Relaxed structures from a DFT study of AsH3 adsorbed on fluorinated α-Al2O3(0001), with 15.3 bridging F per nm²

They can include metastable forms and reference structures, such as a clean host or a free molecule. Learned potentials proposed many of the starting structures, and made any amorphous part.

The free adsorbate (AsH3), relaxed in r2SCAN+rVV10:
4
AsH3
As 0.358 -0.503 -0.169
H -1.147 -0.549 0.012
H 0.528 0.27 1.125
H 0.261 0.782 -0.968

A slab (Al42AsF42H3O42), relaxed in r2SCAN+rVV10 with the first 28 atoms held:
130
Lattice="12.5758 0 0 -6.2879 10.891 0 0 0 23" pbc="T T F"
F 10.91 0.639 5
F 1.387 1.123 5.001
F 3.873 1.349 5.001
F 6.419 2.195 5.001
F 9.472 2.679 5
F -0.618 2.905 5
F 1.928 3.751 5
F 4.981 4.235 5
F 7.466 4.461 5
F -2.563 5.307 5
F 0.489 5.791 5
F 2.975 6.017 5
F 5.521 6.863 5
F -4.002 7.347 5
F -1.516 7.573 5
F 1.03 8.419 5.001
F 4.082 8.903 5
F 6.568 9.129 5
F -3.462 9.975 5
F -0.409 10.459 5
F 2.077 10.684 5
Al 5.391 1.038 5.824
Al 0.899 2.593 5.824
Al 8.984 4.149 5.824
Al 4.492 5.705 5.824
Al 0.001 7.261 5.824
Al -4.49 8.817 5.824
Al 3.594 10.373 5.824
Al 2.696 0.519 6.153
Al 10.78 2.075 6.152
Al 6.289 3.631 6.153
Al 1.797 5.186 6.152
Al -2.694 6.742 6.152
Al 5.391 8.298 6.152
Al 0.899 9.854 6.152
O 4.28 0.076 7.066
O 6.779 0.556 7.066
O 9.605 0.924 7.066
O -0.211 1.632 7.066
O 2.287 2.112 7.066
O 5.114 2.48 7.066
O 7.873 3.188 7.066
O 10.371 3.668 7.066
O 0.622 4.036 7.066
O 3.382 4.744 7.066
O 5.88 5.224 7.066
O 8.707 5.592 7.066
O -1.11 6.3 7.066
O 1.389 6.779 7.066
O 4.215 7.147 7.065
O 6.975 7.856 7.066
O -3.103 8.336 7.066
O -0.276 8.704 7.066
O 2.483 9.412 7.066
O 4.982 9.891 7.066
O -4.768 10.259 7.066
Al 0.001 0 7.881
Al 8.085 1.556 7.88
Al 3.594 3.112 7.881
Al -0.897 4.668 7.881
Al 7.187 6.224 7.88
Al 2.696 7.78 7.88
Al -1.796 9.335 7.881
Al 5.391 1.038 8.426
Al 0.899 2.594 8.426
Al 8.984 4.149 8.426
Al 4.492 5.704 8.425
Al 0.001 7.261 8.426
Al -4.49 8.817 8.425
Al 3.594 10.373 8.425
O 8.362 0.113 9.242
O 11.189 0.483 9.241
O 1.113 0.961 9.242
O 3.87 1.669 9.242
O 6.697 2.038 9.242
O 9.197 2.517 9.241
O -0.621 3.225 9.241
O 2.206 3.594 9.242
O 4.706 4.073 9.242
O 7.463 4.781 9.242
O -2.286 5.151 9.242
O 0.214 5.629 9.242
O 2.972 6.336 9.242
O 5.799 6.706 9.241
O 8.299 7.185 9.242
O -1.519 7.892 9.242
O 1.308 8.262 9.242
O 3.807 8.74 9.241
O 6.565 9.448 9.241
O -3.183 9.818 9.242
O -0.684 10.297 9.242
Al 2.696 0.519 10.164
Al 10.781 2.075 10.162
Al 6.289 3.631 10.163
Al 1.797 5.186 10.163
Al -2.694 6.743 10.163
Al 5.391 8.297 10.158
Al 0.899 9.854 10.162
Al 0.002 0.003 10.477
Al 8.085 1.557 10.475
Al 3.594 3.112 10.477
Al -0.898 4.668 10.476
Al 7.187 6.224 10.476
Al 2.696 7.779 10.476
Al -1.795 9.335 10.477
F 7.059 0.401 11.312
F 9.6 1.243 11.31
F -0.485 1.471 11.309
F 2.565 1.957 11.31
F 5.109 2.799 11.311
F 7.6 3.025 11.311
F -1.927 3.514 11.31
F 0.617 4.354 11.31
F 3.108 4.58 11.311
F 6.158 5.07 11.311
F 8.701 5.911 11.311
F -1.383 6.136 11.311
F 1.667 6.625 11.311
F 4.211 7.467 11.31
F 6.699 7.693 11.31
F -2.824 8.181 11.311
F -0.28 9.022 11.311
F 2.211 9.248 11.31
F 5.255 9.737 11.304
F -4.772 10.576 11.31
F -2.281 10.804 11.311
H 3.222 10.406 13.69
H 4.585 8.766 14.115
As 4.562 10.259 14.382
H 3.899 10.055 15.731

A slab (Al42AsF42H3O42), relaxed in r2SCAN+rVV10 with the first 28 atoms held:
130
Lattice="12.5758 0 0 -6.2879 10.891 0 0 0 23" pbc="T T F"
F 10.91 0.639 5
F 1.387 1.123 5.001
F 3.873 1.349 5.001
F 6.419 2.195 5.001
F 9.472 2.679 5
F -0.618 2.905 5
F 1.928 3.751 5
F 4.981 4.235 5
F 7.466 4.461 5
F -2.563 5.307 5
F 0.489 5.791 5
F 2.975 6.017 5
F 5.521 6.863 5
F -4.002 7.347 5
F -1.516 7.573 5
F 1.03 8.419 5.001
F 4.082 8.903 5
F 6.568 9.129 5
F -3.462 9.975 5
F -0.409 10.459 5
F 2.077 10.684 5
Al 5.391 1.038 5.824
Al 0.899 2.593 5.824
Al 8.984 4.149 5.824
Al 4.492 5.705 5.824
Al 0.001 7.261 5.824
Al -4.49 8.817 5.824
Al 3.594 10.373 5.824
Al 2.696 0.519 6.153
Al 10.78 2.075 6.152
Al 6.289 3.631 6.152
Al 1.797 5.186 6.152
Al -2.694 6.742 6.152
Al 5.391 8.298 6.152
Al 0.899 9.854 6.152
O 4.28 0.076 7.066
O 6.778 0.556 7.066
O 9.605 0.924 7.066
O -0.212 1.632 7.065
O 2.287 2.112 7.066
O 5.113 2.48 7.065
O 7.873 3.188 7.065
O 10.371 3.668 7.065
O 0.622 4.036 7.065
O 3.381 4.744 7.065
O 5.88 5.224 7.065
O 8.707 5.592 7.065
O -1.11 6.3 7.065
O 1.389 6.779 7.065
O 4.215 7.148 7.065
O 6.975 7.856 7.065
O -3.103 8.335 7.065
O -0.276 8.703 7.065
O 2.483 9.412 7.066
O 4.982 9.891 7.065
O -4.768 10.259 7.066
Al 0.001 0 7.88
Al 8.085 1.556 7.881
Al 3.594 3.112 7.88
Al -0.897 4.668 7.88
Al 7.187 6.224 7.88
Al 2.696 7.78 7.88
Al -1.796 9.335 7.88
Al 5.391 1.037 8.425
Al 0.899 2.593 8.425
Al 8.984 4.149 8.425
Al 4.492 5.706 8.425
Al 0.001 7.26 8.425
Al -4.491 8.817 8.425
Al 3.594 10.373 8.425
O 8.362 0.113 9.242
O 11.189 0.483 9.241
O 1.113 0.961 9.241
O 3.87 1.669 9.241
O 6.697 2.038 9.24
O 9.197 2.517 9.241
O -0.621 3.224 9.241
O 2.206 3.594 9.241
O 4.705 4.073 9.24
O 7.463 4.781 9.239
O -2.286 5.15 9.241
O 0.214 5.628 9.241
O 2.972 6.336 9.241
O 5.799 6.706 9.241
O 8.299 7.185 9.241
O -1.52 7.892 9.241
O 1.307 8.262 9.241
O 3.807 8.741 9.241
O 6.565 9.448 9.241
O -3.184 9.818 9.241
O -0.684 10.296 9.24
Al 2.695 0.519 10.161
Al 10.78 2.075 10.163
Al 6.29 3.632 10.158
Al 1.797 5.187 10.162
Al -2.694 6.742 10.162
Al 5.39 8.298 10.162
Al 0.899 9.854 10.161
Al 0.001 0 10.476
Al 8.086 1.557 10.478
Al 3.593 3.112 10.474
Al -0.897 4.667 10.475
Al 7.187 6.224 10.475
Al 2.696 7.78 10.475
Al -1.796 9.334 10.474
F 7.053 0.401 11.306
F 9.601 1.241 11.309
F -0.484 1.469 11.309
F 2.567 1.957 11.311
F 5.11 2.797 11.306
F 7.601 3.03 11.305
F -1.927 3.513 11.309
F 0.618 4.354 11.309
F 3.109 4.58 11.31
F 6.157 5.068 11.308
F 8.701 5.91 11.309
F -1.383 6.136 11.309
F 1.667 6.625 11.31
F 4.21 7.466 11.31
F 6.701 7.692 11.31
F -2.825 8.18 11.31
F -0.282 9.022 11.31
F 2.209 9.248 11.309
F 5.26 9.736 11.31
F -4.772 10.578 11.309
F -2.282 10.803 11.309
H 5.015 0.981 13.672
As 6.061 1.838 14.355
H 5.117 3.024 14.399
H 5.613 1.377 15.729

A slab (Al42AsF42H3O42), relaxed in r2SCAN+rVV10 with the first 28 atoms held:
130
Lattice="12.5758 0 0 -6.2879 10.891 0 0 0 23" pbc="T T F"
F 10.91 0.639 5
F 1.387 1.123 5.001
F 3.873 1.349 5.001
F 6.419 2.195 5.001
F 9.472 2.679 5
F -0.618 2.905 5
F 1.928 3.751 5
F 4.981 4.235 5
F 7.466 4.461 5
F -2.563 5.307 5
F 0.489 5.791 5
F 2.975 6.017 5
F 5.521 6.863 5
F -4.002 7.347 5
F -1.516 7.573 5
F 1.03 8.419 5.001
F 4.082 8.903 5
F 6.568 9.129 5
F -3.462 9.975 5
F -0.409 10.459 5
F 2.077 10.684 5
Al 5.391 1.038 5.824
Al 0.899 2.593 5.824
Al 8.984 4.149 5.824
Al 4.492 5.705 5.824
Al 0.001 7.261 5.824
Al -4.49 8.817 5.824
Al 3.594 10.373 5.824
Al 2.696 0.519 6.153
Al 10.78 2.075 6.152
Al 6.289 3.631 6.152
Al 1.797 5.186 6.152
Al -2.694 6.742 6.152
Al 5.391 8.298 6.152
Al 0.899 9.854 6.152
O 4.28 0.077 7.066
O 6.778 0.556 7.065
O 9.605 0.924 7.065
O -0.211 1.632 7.065
O 2.287 2.112 7.066
O 5.113 2.48 7.066
O 7.873 3.188 7.065
O 10.371 3.668 7.065
O 0.622 4.036 7.065
O 3.381 4.744 7.066
O 5.88 5.224 7.066
O 8.706 5.592 7.065
O -1.11 6.3 7.065
O 1.389 6.779 7.065
O 4.215 7.148 7.065
O 6.975 7.856 7.065
O -3.103 8.336 7.065
O -0.276 8.703 7.065
O 2.483 9.412 7.066
O 4.982 9.891 7.065
O -4.767 10.259 7.066
Al 0.001 0 7.881
Al 8.085 1.556 7.88
Al 3.594 3.112 7.88
Al -0.897 4.667 7.88
Al 7.187 6.224 7.88
Al 2.696 7.779 7.88
Al -1.796 9.336 7.88
Al 5.39 1.038 8.425
Al 0.899 2.593 8.425
Al 8.984 4.149 8.425
Al 4.492 5.705 8.425
Al 0 7.26 8.425
Al -4.49 8.817 8.425
Al 3.595 10.373 8.425
O 8.361 0.113 9.24
O 11.189 0.483 9.241
O 1.113 0.961 9.241
O 3.871 1.669 9.242
O 6.697 2.039 9.24
O 9.197 2.517 9.241
O -0.621 3.224 9.241
O 2.206 3.594 9.241
O 4.706 4.073 9.241
O 7.463 4.78 9.241
O -2.285 5.15 9.241
O 0.214 5.629 9.241
O 2.972 6.337 9.241
O 5.799 6.706 9.241
O 8.299 7.185 9.241
O -1.52 7.892 9.241
O 1.307 8.261 9.24
O 3.807 8.741 9.241
O 6.565 9.448 9.241
O -3.184 9.818 9.242
O -0.685 10.296 9.239
Al 2.696 0.519 10.162
Al 10.78 2.074 10.163
Al 6.289 3.631 10.162
Al 1.797 5.187 10.162
Al -2.694 6.742 10.162
Al 5.391 8.299 10.163
Al 0.898 9.852 10.155
Al 0.001 0 10.476
Al 8.087 1.558 10.475
Al 3.594 3.112 10.475
Al -0.898 4.667 10.476
Al 7.187 6.224 10.475
Al 2.696 7.781 10.475
Al -1.796 9.335 10.475
F 7.046 0.402 11.298
F 9.6 1.239 11.308
F -0.484 1.469 11.31
F 2.566 1.957 11.31
F 5.108 2.798 11.31
F 7.598 3.024 11.31
F -1.927 3.512 11.31
F 0.617 4.355 11.31
F 3.109 4.581 11.31
F 6.158 5.069 11.31
F 8.701 5.91 11.31
F -1.383 6.136 11.31
F 1.667 6.626 11.31
F 4.21 7.467 11.311
F 6.701 7.692 11.31
F -2.825 8.181 11.31
F -0.281 9.022 11.309
F 2.207 9.251 11.309
F 5.26 9.737 11.31
F -4.772 10.578 11.31
F -2.28 10.805 11.31
H 5.736 1.228 13.931
H 0.466 10.205 14.117
As 7.099 0.762 14.405
H 6.615 0.642 15.838

A slab (Al42AsF42H3O42), relaxed in r2SCAN+rVV10 with the first 28 atoms held:
130
Lattice="12.5758 0 0 -6.2879 10.891 0 0 0 23" pbc="T T F"
F 10.91 0.639 5
F 1.387 1.123 5.001
F 3.873 1.349 5.001
F 6.419 2.195 5.001
F 9.472 2.679 5
F -0.618 2.905 5
F 1.928 3.751 5
F 4.981 4.235 5
F 7.466 4.461 5
F -2.563 5.307 5
F 0.489 5.791 5
F 2.975 6.017 5
F 5.521 6.863 5
F -4.002 7.347 5
F -1.516 7.573 5
F 1.03 8.419 5.001
F 4.082 8.903 5
F 6.568 9.129 5
F -3.462 9.975 5
F -0.409 10.459 5
F 2.077 10.684 5
Al 5.391 1.038 5.824
Al 0.899 2.593 5.824
Al 8.984 4.149 5.824
Al 4.492 5.705 5.824
Al 0.001 7.261 5.824
Al -4.49 8.817 5.824
Al 3.594 10.373 5.824
Al 2.696 0.519 6.153
Al 10.78 2.075 6.152
Al 6.289 3.631 6.152
Al 1.797 5.186 6.152
Al -2.694 6.742 6.152
Al 5.391 8.298 6.152
Al 0.899 9.854 6.152
O 4.28 0.076 7.066
O 6.779 0.556 7.065
O 9.605 0.924 7.065
O -0.212 1.632 7.065
O 2.287 2.112 7.065
O 5.113 2.48 7.066
O 7.873 3.188 7.065
O 10.372 3.668 7.065
O 0.622 4.036 7.065
O 3.382 4.744 7.065
O 5.88 5.224 7.065
O 8.707 5.592 7.065
O -1.11 6.3 7.065
O 1.389 6.78 7.065
O 4.215 7.148 7.065
O 6.975 7.856 7.065
O -3.103 8.336 7.065
O -0.276 8.704 7.066
O 2.483 9.412 7.066
O 4.982 9.891 7.065
O -4.768 10.259 7.065
Al 0.001 0 7.88
Al 8.086 1.556 7.881
Al 3.594 3.112 7.88
Al -0.897 4.668 7.879
Al 7.187 6.224 7.88
Al 2.696 7.78 7.88
Al -1.796 9.336 7.88
Al 5.391 1.038 8.425
Al 0.899 2.593 8.425
Al 8.984 4.149 8.425
Al 4.493 5.705 8.425
Al 0 7.262 8.425
Al -4.491 8.816 8.425
Al 3.594 10.373 8.425
O 8.362 0.113 9.241
O 11.189 0.483 9.241
O 1.112 0.961 9.24
O 3.87 1.669 9.241
O 6.698 2.039 9.241
O 9.198 2.517 9.241
O -0.62 3.225 9.241
O 2.207 3.595 9.239
O 4.706 4.073 9.241
O 7.463 4.78 9.241
O -2.285 5.15 9.241
O 0.214 5.629 9.24
O 2.972 6.337 9.239
O 5.799 6.706 9.241
O 8.299 7.185 9.241
O -1.519 7.892 9.241
O 1.307 8.262 9.241
O 3.808 8.741 9.241
O 6.565 9.448 9.241
O -3.184 9.818 9.241
O -0.684 10.297 9.241
Al 2.695 0.519 10.161
Al 10.781 2.075 10.162
Al 6.289 3.63 10.163
Al 1.798 5.187 10.157
Al -2.694 6.743 10.163
Al 5.391 8.298 10.162
Al 0.899 9.855 10.163
Al 0.001 0 10.475
Al 8.086 1.556 10.476
Al 3.596 3.111 10.476
Al -0.897 4.668 10.475
Al 7.187 6.223 10.476
Al 2.696 7.78 10.475
Al -1.796 9.336 10.476
F 7.057 0.401 11.31
F 9.601 1.243 11.31
F -0.483 1.469 11.311
F 2.56 1.959 11.305
F 5.11 2.797 11.309
F 7.601 3.025 11.31
F -1.924 3.512 11.311
F 0.619 4.354 11.307
F 3.11 4.585 11.305
F 6.158 5.069 11.31
F 8.702 5.91 11.31
F -1.382 6.136 11.31
F 1.667 6.624 11.309
F 4.21 7.465 11.31
F 6.701 7.692 11.31
F -2.824 8.181 11.31
F -0.281 9.023 11.31
F 2.21 9.248 11.31
F 5.26 9.736 11.31
F -4.773 10.579 11.31
F -2.283 10.805 11.31
H 1.01 2.907 13.807
H 1.764 4.914 14.181
As 2.281 3.502 14.378
H 1.734 3.446 15.791
